Relaxed crystal structures

Sr2Pd6Ge (C2/m), relaxed in r2SCAN:
{"group": "C2/m", "cell": {"a": 10.046, "b": 5.778, "c": 6.14, "beta": 105.5}, "sites": [["Sr", "4i", 0.3617, 0, 0.1692], ["Pd", "4i", 0.1155, 0, 0.6893], ["Pd", "8j", 0.1385, 0.2543, 0.3127], ["Ge", "2a", 0, 0, 0]]}

Sr2Pd6Ge (C2/m), relaxed in revTPSS:
{"group": "C2/m", "cell": {"a": 9.941, "b": 5.74, "c": 6.096, "beta": 105.28}, "sites": [["Sr", "4i", 0.3605, 0, 0.1669], ["Pd", "4i", 0.1162, 0, 0.6884], ["Pd", "8j", 0.1373, 0.2543, 0.3157], ["Ge", "2a", 0, 0, 0]]}
